Relaxed point defects in LiCd2TlTe4 (I-42m)

Each is one defect in a periodic cell, named by the atoms that it adds and removes. Nearby atoms may have rearranged, and its site needn't be the most stable one. Unless it was free, the lattice is the bulk crystal's, which may come from another functional.

Li in place of one Te atom (Cd12Li7Te23Tl6, charge +3), relaxed in r2SCAN+rVV10:
48
Lattice="3.2417 -9.7251 -6.4885 3.2417 9.7251 -6.4885 9.7251 -3.2417 6.4885" pbc="T T T"
Cd 6.42 -3.348 -9.915
Li 6.339 -0.134 -9.597
Cd 10.154 -0.475 -9.309
Cd 6.038 3.698 -9.334
Te 4.789 -4.8 -8.134
Te 8 -1.707 -8.098
Te 4.806 1.544 -8.121
Tl 6.976 -6.025 -6.896
Li 3.328 -3.169 -6.552
Li 9.731 -3.191 -6.507
Tl 6.49 6.49 -6.449
Tl 6.538 0.083 -6.224
Te 4.831 4.735 -4.951
Te 14.588 -4.803 -4.947
Te 4.78 -1.649 -4.877
Te 11.263 -1.623 -4.929
Te 8.307 1.758 -4.858
Te 8.246 -4.709 -4.791
Cd 9.8 -6.529 -3.269
Cd 12.789 -3.308 -3.324
Cd 3.206 0.057 -3.272
Cd 6.566 3.276 -3.277
Cd 6.444 -3.164 -3.227
Cd 9.771 0.004 -3.186
Te 4.994 1.55 -1.66
Te 11.396 -11.319 -1.637
Te 8.081 -8.032 -1.615
Te 4.951 -4.895 -1.585
Te 11.375 -4.939 -1.579
Te 1.633 -1.56 -1.614
Te 8.049 -1.534 -1.608
Te 11.482 1.613 -1.642
Te 8.052 5.001 -1.63
Li 12.739 6.277 -0.299
Tl 9.642 3.172 -0.156
Li 6.517 -6.48 -0.07
Li 12.976 -0.018 -0.081
Tl 9.756 -9.689 0.043
Tl 9.707 -3.218 -0.011
Li 6.555 0.058 -0.01
Te 11.445 -7.936 1.523
Te 8.031 -4.915 1.545
Te 11.446 -1.552 1.521
Te 4.981 -1.54 1.528
Te 8.106 1.557 1.587
Cd 9.736 -6.389 3.187
Cd 6.546 -3.226 3.198
Cd 9.787 -0.055 3.17

Li in place of one Te atom (Cd12Li7Te23Tl6, charge -1), relaxed in r2SCAN+rVV10:
48
Lattice="3.2417 -9.7251 -6.4885 3.2417 9.7251 -6.4885 9.7251 -3.2417 6.4885" pbc="T T T"
Cd 6.52 -3.17 -9.706
Te 8.22 -1.596 -8.074
Te 4.938 1.702 -8.122
Te 4.884 -4.674 -8.038
Li 3.363 3.323 -6.551
Li 3.215 -3.296 -6.426
Li 9.665 -3.294 -6.431
Tl 6.433 -0.068 -6.434
Tl 5.88 -6.99 -6.216
Li 3.665 -9.307 -6.129
Te 7.991 -4.973 -5.017
Te 14.734 -4.689 -4.968
Te 11.306 -1.655 -4.866
Te 8.186 1.709 -4.925
Te 4.864 4.879 -4.865
Te 4.798 -1.724 -4.789
Cd 9.681 -6.3 -3.258
Cd 6.653 -3.281 -3.259
Cd 13.016 -3.193 -3.22
Cd 3.428 0.148 -3.183
Cd 9.753 0.072 -3.248
Cd 6.527 3.257 -3.23
Cd 5.998 -9.104 -3.126
Cd 4 -7.089 -3.144
Te 5.008 -4.866 -1.552
Te 11.448 -4.88 -1.553
Te 8.094 -1.51 -1.562
Te 11.466 1.687 -1.615
Te 8.144 5.009 -1.613
Te 11.572 -11.299 -1.484
Te 8.157 -7.98 -1.536
Te 1.654 -1.388 -1.486
Te 4.974 1.718 -1.509
Li 11.711 5.25 -1.51
Li 6.431 0.023 -0.001
Li 6.64 -6.357 0.111
Tl 3.399 -3.157 0.113
Tl 9.83 -3.126 0.055
Tl 9.677 3.228 0.078
Tl 9.826 -9.58 0.168
Te 11.533 -1.443 1.628
Te 8.023 1.585 1.668
Te 8.187 -4.763 1.836
Te 4.725 -1.202 1.809
Te 11.76 -8.283 1.881
Cd 10.06 -6.515 3.263
Cd 6.43 -2.893 3.271
Cd 9.879 0.166 3.29

Li in place of one Te atom (Cd12Li7Te23Tl6, charge +2, atomic moments summing to 0.5 μB), relaxed in r2SCAN+rVV10:
48
Lattice="3.2417 -9.7251 -6.4885 3.2417 9.7251 -6.4885 9.7251 -3.2417 6.4885" pbc="T T T"
Cd 6.416 -3.408 -9.9
Li 6.32 -0.183 -9.63
Cd 10.164 -0.397 -9.309
Cd 6.1 3.707 -9.32
Te 4.837 1.54 -8.153
Te 4.824 -4.771 -8.093
Te 8.021 -1.691 -8.144
Li 9.684 -3.268 -6.576
Li 3.333 -3.205 -6.554
Tl 6.443 -6.573 -6.379
Tl 12.992 0.005 -6.446
Tl 6.548 0.043 -6.234
Te 14.585 -4.842 -4.972
Te 11.224 -1.666 -4.97
Te 4.828 4.736 -4.996
Te 8.216 -4.741 -4.864
Te 4.803 -1.692 -4.874
Te 8.285 1.767 -4.872
Cd 12.803 -3.311 -3.359
Cd 9.798 -6.4 -3.279
Cd 3.334 0.11 -3.268
Cd 6.523 3.296 -3.263
Cd 6.574 -3.163 -3.249
Cd 9.785 0.018 -3.225
Te 11.431 -11.286 -1.658
Te 1.665 -1.507 -1.65
Te 11.489 1.622 -1.658
Te 8.093 5.014 -1.682
Te 8.132 -7.988 -1.602
Te 4.99 -4.834 -1.581
Te 8.085 -1.486 -1.584
Te 5.016 1.604 -1.638
Te 11.43 -4.911 -1.55
Li 12.718 6.26 -0.327
Tl 9.595 3.137 -0.168
Li 6.52 -6.465 -0.07
Li 12.96 -0.053 -0.104
Li 6.512 0.068 -0.056
Tl 3.232 -3.201 0.025
Tl 9.761 -3.17 -0.017
Te 11.439 -7.963 1.539
Te 8.066 -4.883 1.523
Te 4.97 -1.515 1.531
Te 11.45 -1.521 1.578
Te 8.035 1.569 1.585
Cd 9.755 -6.36 3.189
Cd 6.586 -3.187 3.175
Cd 9.811 0.086 3.194

Cd in place of one Te atom (Cd13Li6Te23Tl6, charge +4), relaxed in r2SCAN+rVV10:
48
Lattice="3.2417 -9.7251 -6.4885 3.2417 9.7251 -6.4885 9.7251 -3.2417 6.4885" pbc="T T T"
Cd 6.381 -3.496 -9.947
Cd 6.246 -0.324 -9.501
Cd 10.159 -0.463 -9.251
Cd 6.075 3.721 -9.326
Te 4.758 -4.839 -8.123
Te 4.845 1.56 -8.057
Te 8.047 -1.774 -7.988
Tl 6.961 -6.063 -6.903
Li 3.325 -3.153 -6.588
Li 9.851 -3.336 -6.343
Tl 6.584 0.072 -6.009
Te 14.516 -4.871 -4.963
Te 11.308 -1.557 -4.962
Te 4.874 4.746 -5
Te 4.743 -1.674 -4.859
Te 8.178 -4.75 -4.776
Te 8.377 1.815 -4.823
Cd 9.787 -6.533 -3.294
Cd 12.695 -3.284 -3.326
Cd 3.204 0.094 -3.276
Cd 6.575 3.32 -3.286
Cd 6.43 -3.159 -3.201
Cd 9.824 0.01 -3.182
Te 11.43 -11.324 -1.662
Te 5.023 1.565 -1.697
Te 11.529 1.664 -1.694
Te 8.074 5.05 -1.663
Te 8.106 -8.02 -1.599
Te 11.354 -4.947 -1.591
Te 1.613 -1.494 -1.617
Te 8.062 -1.507 -1.642
Te 4.951 -4.861 -1.541
Tl 9.501 3.031 -0.315
Li 12.703 6.274 -0.255
Li 6.536 -6.464 -0.096
Tl 9.675 -3.221 -0.05
Tl 9.837 -9.657 -0.003
Tl 3.24 -3.153 0.009
Li 6.536 0.039 -0.04
Li 12.9 0.075 -0.043
Te 11.486 -7.919 1.53
Te 8.014 -4.892 1.525
Te 11.45 -1.577 1.462
Te 4.94 -1.478 1.537
Te 8.084 1.524 1.581
Cd 9.781 -6.315 3.131
Cd 6.556 -3.16 3.146
Cd 9.816 -0.083 3.122

Cd in place of one Te atom (Cd13Li6Te23Tl6, charge -2), relaxed in r2SCAN+rVV10:
48
Lattice="3.2417 -9.7251 -6.4885 3.2417 9.7251 -6.4885 9.7251 -3.2417 6.4885" pbc="T T T"
Cd 6.442 -3.365 -9.78
Cd 6.019 3.296 -9.611
Cd 9.855 -0.56 -9.542
Te 4.75 -4.835 -8.144
Te 4.625 1.556 -7.962
Te 8.047 -1.852 -7.921
Li 9.671 3.176 -6.476
Tl 6.455 -0.001 -6.373
Li 3.306 3.412 -6.446
Tl 6.05 -6.927 -6.348
Li 9.87 -3.192 -6.338
Li 3.615 -9.28 -5.757
Te 8.094 -4.855 -5.224
Te 4.949 4.943 -4.957
Te 4.721 -1.724 -4.86
Te 11.439 -1.538 -4.916
Te 14.742 -4.708 -4.848
Te 8.163 1.689 -4.826
Cd 5.154 -7.864 -3.62
Cd 9.554 -6.424 -3.484
Cd 6.559 -3.397 -3.435
Cd 12.842 -3.321 -3.284
Cd 9.767 -0.057 -3.252
Cd 3.209 0.112 -3.292
Cd 6.427 3.314 -3.221
Te 7.73 -7.919 -1.891
Te 5.015 -5.17 -1.818
Te 11.3 -5.063 -1.68
Te 7.973 -1.619 -1.697
Te 4.939 1.56 -1.655
Te 1.234 -1.049 -1.559
Te 11.416 1.634 -1.62
Te 8.101 4.984 -1.6
Tl 9.884 -9.729 -0.56
Tl 3.228 -3.071 -0.535
Li 12.967 -6.519 -0.055
Tl 9.726 -3.245 -0.127
Li 6.489 0.026 -0.067
Tl 9.776 3.314 0.049
Te 11.415 -1.517 1.42
Te 8.048 -4.947 1.489
Te 11.333 -7.936 1.608
Te 5.058 -1.637 1.578
Te 8.049 1.556 1.565
Cd 9.763 -0.042 3.181
Cd 9.736 -6.322 3.285
Cd 6.647 -3.269 3.267
Te 8.677 -2.053 4.893

Cd in place of one Te atom (Cd13Li6Te23Tl6, charge -4), relaxed in r2SCAN+rVV10:
48
Lattice="3.2417 -9.7251 -6.4885 3.2417 9.7251 -6.4885 9.7251 -3.2417 6.4885" pbc="T T T"
Li 6.59 0.144 -12.619
Cd 7.042 0.492 -9.809
Cd 6.616 -3.395 -9.678
Cd 9.879 -0.182 -9.685
Cd 6.325 3.324 -9.686
Te 4.848 -4.837 -8.07
Te 8.593 -2.083 -8.044
Te 4.507 1.966 -7.999
Tl 6.512 -0.095 -6.746
Li 3.305 -3.201 -6.555
Li 9.61 3.106 -6.2
Tl 5.776 -7.141 -6.137
Li 3.221 3.369 -6.118
Li 9.815 -3.319 -5.939
Te 7.933 -4.995 -5.19
Te 11.429 -1.519 -4.966
Te 4.979 4.937 -5
Te 4.777 -1.703 -4.83
Te 8.073 1.61 -4.669
Te 14.749 -4.71 -4.622
Cd 9.589 -6.426 -3.474
Cd 6.562 -3.371 -3.401
Cd 12.871 -3.108 -3.192
Cd 9.855 -0.01 -3.217
Cd 3.318 0.058 -3.206
Cd 6.403 3.347 -3.169
Te 7.673 -7.724 -1.776
Te 5.219 -5.292 -1.749
Te 11.305 -4.957 -1.669
Te 8.035 -1.62 -1.664
Te 1.295 -1.22 -1.622
Te 11.691 1.398 -1.573
Te 7.78 5.34 -1.604
Te 4.869 1.653 -1.538
Tl 9.771 -9.637 -0.638
Tl 3.337 -3.187 -0.62
Tl 9.817 3.451 -0.406
Li 6.581 0.142 -0.067
Tl 9.668 -3.285 -0.013
Te 5.004 -1.471 1.448
Te 11.462 -8.025 1.488
Te 11.361 -1.602 1.578
Te 8.139 1.682 1.556
Te 8 -4.977 1.651
Cd 9.835 -6.51 3.241
Cd 6.462 -3.128 3.216
Cd 9.737 0.089 3.232
Te 8.512 -1.953 4.838

Cd in place of one Tl atom (Cd13Li6Te24Tl5, charge -1), relaxed in r2SCAN+rVV10:
48
Lattice="3.2417 -9.7251 -6.4885 3.2417 9.7251 -6.4885 9.7251 -3.2417 6.4885" pbc="T T T"
Cd 6.548 -3.221 -9.708
Cd 9.693 -0.045 -9.709
Cd 6.441 3.22 -9.699
Te 4.813 -4.798 -8.101
Te 4.819 1.664 -8.056
Te 8.158 -1.669 -8.05
Tl 6.476 -6.483 -6.475
Li 9.71 -3.255 -6.524
Li 3.246 -3.235 -6.486
Cd 6.484 -0.003 -6.483
Tl 12.945 0.003 -6.464
Li 9.721 3.218 -6.471
Tl 6.486 6.456 -6.474
Te 4.794 -8.166 -4.875
Te 8.16 -4.797 -4.874
Te 14.653 -4.807 -4.865
Te 4.806 -1.674 -4.925
Te 11.271 -1.705 -4.892
Te 8.155 1.663 -4.918
Te 4.797 4.775 -4.885
Cd 6.428 -3.216 -3.266
Cd 3.263 -0.055 -3.266
Cd 9.712 0.035 -3.283
Cd 6.518 3.197 -3.269
Cd 9.729 -6.48 -3.242
Cd 12.996 -3.194 -3.219
Cd 12.965 3.235 -3.237
Cd 9.719 6.482 -3.245
Te 11.393 -11.396 -1.596
Te 8.047 -8.053 -1.615
Te 4.928 -4.934 -1.599
Te 11.408 -4.912 -1.607
Te 1.563 -1.572 -1.588
Te 8.057 -1.568 -1.626
Te 4.904 1.562 -1.607
Te 11.397 1.556 -1.595
Te 8.047 4.907 -1.606
Tl 9.729 -3.226 0.002
Li 6.487 -0.008 -0.032
Li 12.979 -0.02 -0.033
Tl 9.739 3.255 0.007
Li 12.959 6.479 0
Te 11.407 -8.042 1.599
Te 8.049 -4.92 1.597
Te 4.926 -1.555 1.595
Te 11.414 -1.56 1.617
Te 8.042 1.557 1.591
Cd 9.727 0.004 3.248

Tl in place of one Te atom (Cd12Li6Te23Tl7, charge +1), relaxed in r2SCAN+rVV10:
48
Lattice="3.2417 -9.7251 -6.4885 3.2417 9.7251 -6.4885 9.7251 -3.2417 6.4885" pbc="T T T"
Tl 7.091 0.56 -10.403
Cd 6.416 -3.397 -9.731
Cd 10.242 -0.428 -9.274
Cd 6.087 3.758 -9.297
Te 8.087 -1.686 -8.078
Te 4.822 1.586 -8.119
Te 4.928 -4.883 -7.969
Li 3.352 -3.187 -6.67
Li 9.628 -3.369 -6.426
Tl 6.465 6.492 -6.422
Tl 6.55 0.054 -6.273
Tl 5.87 -7.133 -6.028
Te 7.958 -4.99 -5.053
Te 14.605 -4.876 -4.898
Te 4.804 -1.689 -4.904
Te 11.251 -1.659 -4.947
Te 4.81 4.762 -4.911
Te 8.219 1.798 -4.823
Cd 9.705 -6.33 -3.408
Cd 6.63 -3.255 -3.376
Cd 12.861 -3.28 -3.325
Cd 9.771 0.039 -3.242
Cd 3.441 0.122 -3.222
Cd 6.439 3.263 -3.132
Te 11.454 -11.28 -1.667
Te 1.696 -1.529 -1.656
Te 8.081 -1.547 -1.657
Te 11.475 1.628 -1.65
Te 8.08 5.039 -1.653
Te 8.154 -7.971 -1.601
Te 11.373 -4.912 -1.625
Te 5.005 -4.819 -1.58
Te 4.878 1.691 -1.487
Li 12.599 6.104 -0.441
Li 6.544 0.096 -0.164
Tl 9.615 3.184 -0.127
Tl 9.767 -9.723 0.035
Li 6.494 -6.493 -0.039
Tl 9.793 -3.139 -0.022
Li 12.937 -0.017 -0.035
Te 11.463 -7.947 1.519
Te 8.077 -4.87 1.52
Te 4.993 -1.494 1.504
Te 11.449 -1.535 1.638
Te 8.038 1.566 1.579
Cd 9.757 -6.37 3.185
Cd 6.573 -3.184 3.177
Cd 9.854 0.191 3.237

Tl in place of one Te atom (Cd12Li6Te23Tl7, charge +3), relaxed in r2SCAN+rVV10:
48
Lattice="3.2417 -9.7251 -6.4885 3.2417 9.7251 -6.4885 9.7251 -3.2417 6.4885" pbc="T T T"
Tl 7.118 0.525 -10.596
Cd 6.439 -3.324 -9.882
Cd 6.084 3.747 -9.28
Cd 10.18 -0.45 -9.227
Te 4.872 1.528 -8.18
Te 4.774 -4.785 -8.135
Te 8.032 -1.747 -8.081
Tl 6.942 -6.034 -6.893
Li 9.74 -3.239 -6.469
Li 3.342 -3.142 -6.539
Tl 13.013 0.019 -6.4
Tl 6.483 6.518 -6.423
Tl 6.568 0.067 -6.309
Te 4.817 4.754 -4.959
Te 14.531 -4.851 -4.897
Te 4.802 -1.621 -4.884
Te 11.262 -1.632 -4.91
Te 8.289 1.755 -4.876
Te 8.211 -4.747 -4.769
Cd 9.802 -6.536 -3.252
Cd 12.8 -3.29 -3.289
Cd 3.225 0.099 -3.308
Cd 6.582 3.315 -3.3
Cd 6.451 -3.131 -3.225
Cd 9.788 0.049 -3.203
Te 5.004 1.586 -1.685
Te 11.503 1.651 -1.656
Te 11.459 -11.299 -1.584
Te 11.375 -4.938 -1.568
Te 1.671 -1.476 -1.57
Te 8.08 -1.516 -1.621
Te 8.081 5.016 -1.636
Te 8.106 -8.008 -1.544
Te 4.989 -4.847 -1.531
Li 12.211 5.738 -0.752
Li 13.024 -0.021 -0.145
Li 6.541 0.051 -0.057
Tl 9.612 3.136 -0.141
Li 6.551 -6.436 0.006
Tl 9.714 -3.206 -0.01
Te 11.485 -7.944 1.544
Te 4.949 -1.471 1.544
Te 11.467 -1.516 1.485
Te 8.063 -4.855 1.62
Te 8.066 1.522 1.589
Cd 9.829 -6.351 3.205
Cd 6.545 -3.115 3.214
Cd 9.805 -0.049 3.154

Tl in place of one Te atom (Cd12Li6Te23Tl7, charge -1), relaxed in r2SCAN+rVV10:
48
Lattice="3.2417 -9.7251 -6.4885 3.2417 9.7251 -6.4885 9.7251 -3.2417 6.4885" pbc="T T T"
Tl 7.329 0.688 -10.218
Cd 6.482 -3.418 -9.778
Cd 10.251 -0.373 -9.217
Cd 6.138 3.815 -9.218
Te 4.792 -4.843 -8.134
Te 4.873 1.609 -8.067
Te 8.206 -1.827 -8.016
Li 9.722 -3.488 -6.384
Tl 13.07 -0.046 -6.391
Li 9.652 3.271 -6.41
Tl 6.627 -0.027 -6.331
Tl 5.704 -7.147 -6.225
Tl 6.654 6.699 -6.062
Te 7.903 -5.104 -5.137
Te 4.696 4.737 -5.068
Te 4.786 -1.706 -4.977
Te 11.285 -1.71 -4.921
Te 14.939 -4.587 -4.768
Te 8.156 1.759 -4.774
Cd 6.539 -3.385 -3.46
Cd 9.529 -6.479 -3.37
Cd 12.96 -3.258 -3.282
Cd 3.35 0.113 -3.325
Cd 9.872 0.091 -3.239
Cd 6.35 3.422 -3.234
Te 8.109 -1.648 -1.848
Te 11.326 -4.962 -1.747
Te 1.808 -1.618 -1.715
Te 8.061 5.075 -1.748
Te 11.417 1.714 -1.631
Te 4.768 1.77 -1.646
Te 11.536 -11.367 -1.535
Te 5.036 -4.791 -1.501
Te 8.099 -7.969 -1.373
Li 6.569 0.161 -0.625
Li 12.835 6.071 -0.446
Li 13.007 -6.431 -0.223
Li 12.847 -0.007 -0.176
Tl 9.726 -3.217 -0.085
Tl 9.513 3.238 0.344
Te 11.383 -1.536 1.504
Te 11.493 -7.956 1.551
Te 8.042 -4.846 1.562
Te 5.335 -1.074 1.578
Te 7.575 1.141 1.704
Cd 9.744 -6.382 3.227
Cd 6.57 -3.105 3.236
Cd 9.724 0.08 3.17

Tl in place of one Te atom (Cd12Li6Te23Tl7, charge -3), relaxed in r2SCAN+rVV10:
48
Lattice="3.2417 -9.7251 -6.4885 3.2417 9.7251 -6.4885 9.7251 -3.2417 6.4885" pbc="T T T"
Te 5.632 -0.9 -10.947
Cd 9.886 -0.274 -9.741
Cd 6.664 -3.133 -9.55
Cd 6.185 3.375 -9.642
Te 4.804 -4.783 -8.251
Te 8.436 -1.841 -7.767
Te 4.705 1.816 -7.72
Tl 5.678 -7.169 -6.511
Tl 6.611 -0.015 -6.525
Li 9.67 3.207 -6.526
Tl 12.97 0.01 -6.413
Li 9.661 -3.601 -6.125
Te 7.773 -5.249 -5.039
Te 4.818 -1.758 -5.031
Te 4.767 4.904 -4.881
Te 11.371 -1.794 -4.832
Te 8.199 1.693 -4.812
Tl 4.511 -8.441 -3.957
Cd 9.559 -6.624 -3.378
Cd 6.459 -3.435 -3.401
Cd 3.38 0.001 -3.386
Cd 9.854 -0.004 -3.238
Cd 12.893 3.216 -3.207
Cd 6.485 3.345 -3.239
Cd 9.712 6.503 -3.227
Cd 13.132 -3.112 -3.063
Te 11.335 -4.966 -1.8
Te 8.05 -1.691 -1.803
Te 1.691 -1.592 -1.714
Te 4.836 1.661 -1.722
Te 11.423 -11.347 -1.604
Te 7.996 -8.149 -1.554
Te 4.845 -4.924 -1.589
Te 11.377 1.589 -1.556
Te 7.941 5.087 -1.629
Li 6.501 0.041 -0.384
Li 12.963 -6.481 -0.223
Tl 9.695 -3.313 -0.091
Tl 3.325 -3.173 0.103
Li 12.764 0.12 0.183
Tl 9.888 3.616 0.427
Te 11.4 -7.883 1.532
Te 5.176 -1.476 1.453
Te 7.841 1.439 1.469
Te 7.99 -4.951 1.568
Te 11.27 -1.635 1.616
Cd 9.602 0.135 3.137
Li 9.695 -3.382 6.158

Tl in place of one Te atom (Cd12Li6Te23Tl7, charge -2, atomic moments summing to 0.5 μB), relaxed in r2SCAN+rVV10:
48
Lattice="3.2417 -9.7251 -6.4885 3.2417 9.7251 -6.4885 9.7251 -3.2417 6.4885" pbc="T T T"
Te 5.63 -0.907 -10.993
Tl 7.74 1.217 -10.342
Cd 6.624 -3.162 -9.6
Cd 10.017 -0.318 -9.494
Cd 6.176 3.473 -9.465
Te 4.814 -4.8 -8.235
Te 8.379 -1.859 -7.785
Te 4.722 1.766 -7.763
Tl 5.681 -7.165 -6.472
Tl 6.607 -0.023 -6.469
Li 9.665 3.214 -6.473
Tl 12.978 -0.07 -6.434
Tl 6.482 6.536 -6.396
Li 9.688 -3.599 -6.143
Te 7.784 -5.227 -5.054
Te 4.801 -1.761 -5.028
Te 4.739 4.859 -4.898
Te 11.346 -1.787 -4.834
Te 8.183 1.699 -4.799
Cd 9.603 -6.589 -3.428
Cd 6.503 -3.389 -3.425
Cd 3.393 0.016 -3.383
Cd 9.845 0.013 -3.223
Cd 12.921 3.185 -3.246
Cd 6.465 3.345 -3.219
Cd 13.115 -3.151 -3.11
Te 11.344 -4.966 -1.796
Te 8.051 -1.669 -1.785
Te 1.686 -1.599 -1.752
Te 11.421 -11.342 -1.666
Te 4.816 1.672 -1.7
Te 7.939 5.111 -1.665
Te 4.913 -4.874 -1.561
Te 11.377 1.614 -1.571
Te 8.071 -8.063 -1.506
Li 6.465 0.034 -0.379
Li 12.966 -6.495 -0.228
Tl 9.717 -3.288 -0.094
Li 12.763 0.108 0.119
Tl 9.861 3.622 0.398
Te 5.048 -1.442 1.443
Te 7.833 1.429 1.437
Te 11.434 -7.995 1.521
Te 8.024 -4.931 1.57
Te 11.299 -1.622 1.608
Cd 9.625 0.172 3.102
Cd 6.452 -3.204 3.202
Li 9.659 -3.401 6.101

Tl in place of one Cd atom (Cd11Li6Te24Tl7, charge +1), relaxed in r2SCAN+rVV10:
48
Lattice="3.2417 -9.7251 -6.4885 3.2417 9.7251 -6.4885 9.7251 -3.2417 6.4885" pbc="T T T"
Cd 6.471 -3.244 -9.736
Cd 9.744 -0.008 -9.702
Tl 6.486 3.245 -9.719
Te 4.795 -4.805 -8.096
Te 8.168 -1.694 -8.096
Te 4.802 1.63 -8.073
Tl 6.525 -6.428 -6.518
Li 9.727 -3.259 -6.503
Li 3.266 -3.247 -6.499
Tl 12.934 -0.075 -6.519
Li 9.735 3.202 -6.501
Tl 6.547 -0.034 -6.439
Tl 6.422 6.533 -6.43
Te 4.82 -8.171 -4.914
Te 8.18 -4.797 -4.869
Te 14.655 -4.804 -4.895
Te 4.789 -1.677 -4.891
Te 11.261 -1.697 -4.878
Te 8.173 1.697 -4.874
Te 4.789 4.787 -4.883
Cd 12.947 -3.283 -3.274
Cd 6.492 -3.22 -3.27
Cd 3.244 0.025 -3.251
Cd 9.756 -6.49 -3.248
Cd 9.723 0.004 -3.232
Cd 6.482 3.248 -3.228
Cd 12.933 3.256 -3.219
Te 11.417 -11.412 -1.625
Te 8.069 -8.046 -1.603
Te 4.923 -4.883 -1.566
Te 11.408 -4.93 -1.58
Te 8.046 -1.57 -1.602
Te 1.56 -1.542 -1.616
Te 4.922 1.56 -1.594
Te 11.396 1.563 -1.594
Te 8.053 4.925 -1.605
Tl 9.73 -3.231 0.01
Li 6.487 -0.007 -0.019
Li 12.968 0.018 -0.022
Tl 9.714 3.245 0.006
Li 12.938 6.475 -0.02
Te 11.376 -8.045 1.582
Te 8.038 -4.937 1.577
Te 4.93 -1.547 1.604
Te 11.421 -1.546 1.587
Te 8.038 1.549 1.586
Cd 6.487 -3.258 3.232
Cd 9.727 0.006 3.223

Tl in place of one Cd atom (Cd11Li6Te24Tl7, charge -1), relaxed in r2SCAN+rVV10:
48
Lattice="3.2417 -9.7251 -6.4885 3.2417 9.7251 -6.4885 9.7251 -3.2417 6.4885" pbc="T T T"
Cd 9.576 -0.005 -9.758
Cd 6.569 -3.264 -9.732
Te 4.89 -4.88 -8.136
Te 8.2 -1.736 -8.028
Te 4.963 1.553 -7.917
Li 3.401 -3.115 -6.75
Tl 6.544 -6.57 -6.482
Li 9.833 -3.235 -6.465
Li 3.311 3.128 -6.469
Li 9.741 3.209 -6.447
Tl 6.43 -0.208 -6.29
Te 4.771 -8.118 -4.924
Te 8.2 -4.803 -4.926
Te 11.375 -1.618 -4.875
Te 8.206 1.603 -4.862
Te 4.851 4.764 -4.887
Te 14.704 -4.779 -4.831
Te 4.749 -1.935 -4.723
Tl 2.697 -6.211 -3.554
Cd 9.735 -6.512 -3.295
Cd 6.547 3.206 -3.256
Cd 13.068 -3.112 -3.189
Cd 3.247 -0.096 -3.201
Cd 9.751 -0.025 -3.193
Cd 12.867 3.315 -3.189
Cd 6.525 -3.424 -3.105
Te 7.926 -8.001 -1.735
Te 11.408 -4.836 -1.747
Te 4.878 -5.07 -1.569
Te 8.076 -1.622 -1.578
Te 4.984 1.502 -1.633
Te 8.092 4.892 -1.582
Te 11.368 -11.333 -1.528
Te 1.555 -1.609 -1.527
Te 11.472 1.507 -1.549
Tl 9.642 -9.547 -0.042
Tl 3.335 -3.297 0
Tl 9.734 -3.325 0.038
Li 0.008 0.014 -0.012
Li 6.53 -0.038 -0.007
Tl 9.813 3.256 0.039
Te 11.018 -7.354 1.067
Te 11.437 -1.639 1.626
Te 4.884 -1.494 1.607
Te 8.101 1.533 1.589
Te 7.918 -4.836 1.664
Cd 6.425 -3.109 3.299
Cd 9.746 -0.064 3.251
